Relaxed point defects in FePtNi (Cmcm)

Each is one defect in a periodic cell, named by the atoms that it adds and removes. Nearby atoms may have rearranged, and its site needn't be the most stable one. Unless it was free, the lattice is the bulk crystal's, which may come from another functional.

One Fe vacancy (Fe23Ni24Pt24, net moment 98.2 μB), relaxed in r2SCAN:
71
Lattice="-5.4613 -5.5891 7.5597 5.4613 -5.5891 7.5597 -21.8453 0 15.1195" pbc="T T T"
Ni -3.644 -2.81 4.721
Ni 0 -2.835 4.737
Pt -5.461 -0.966 4.711
Pt -3.694 -4.612 6.648
Pt 0 -4.617 6.63
Pt 3.694 -4.612 6.648
Ni -1.827 -2.776 6.615
Ni -5.461 -2.749 6.594
Fe -7.284 -1.052 6.603
Fe -1.843 -4.539 8.505
Ni -7.261 -2.823 8.505
Fe -5.461 -6.611 10.343
Fe -1.827 -6.636 10.393
Fe 1.827 -6.636 10.393
Pt -7.229 -4.612 10.362
Pt -3.694 -4.612 10.362
Ni -9.096 -2.776 10.394
Fe -12.778 -4.545 12.24
Fe -9.068 -4.545 12.24
Ni -1.817 -8.399 12.281
Pt -7.26 -6.564 12.273
Pt -3.663 -6.564 12.273
Fe -5.461 -4.527 12.281
Ni -14.567 -2.81 12.288
Ni -10.923 -2.835 12.273
Pt -16.384 -0.966 12.298
Ni -3.634 -8.365 14.175
Fe -9.1 -6.641 14.163
Fe -5.461 -6.644 14.184
Pt -14.56 -4.622 14.171
Pt -10.923 -4.625 14.161
Pt -7.285 -4.622 14.171
Ni -16.384 -2.776 14.179
Ni -12.734 -2.781 14.167
Fe -18.211 -1.047 14.176
Fe -3.618 -10.128 16.064
Ni -9.122 -8.412 16.064
Ni -5.461 -8.401 16.064
Pt -14.547 -6.567 16.064
Pt -10.923 -6.575 16.064
Pt -7.299 -6.567 16.064
Fe -16.384 -4.553 16.064
Fe -12.73 -4.538 16.064
Ni -18.206 -2.825 16.064
Pt -5.461 -10.206 17.939
Fe -16.384 -6.644 17.944
Ni -7.288 -8.365 17.954
Ni -10.923 -8.338 17.975
Fe -12.745 -6.641 17.966
Fe -9.1 -6.641 17.966
Pt -18.208 -4.622 17.958
Pt -14.56 -4.622 17.958
Ni -20.034 -2.781 17.962
Ni -12.74 -8.399 19.848
Fe -16.384 -4.527 19.848
Pt -18.183 -6.564 19.856
Pt -14.585 -6.564 19.856
Fe -23.7 -4.545 19.889
Fe -19.99 -4.545 19.889
Ni -14.572 -8.37 21.726
Fe -20.019 -6.636 21.736
Fe -16.384 -6.611 21.786
Fe -14.577 -10.128 23.624
Ni -20.024 -8.414 23.624
Ni -16.384 -8.399 23.624
Pt -25.469 -6.571 23.624
Pt -21.845 -6.566 23.624
Pt -18.222 -6.571 23.624
Pt -16.384 -10.214 25.528
Ni -21.845 -8.365 25.51
Ni -18.195 -8.37 25.522
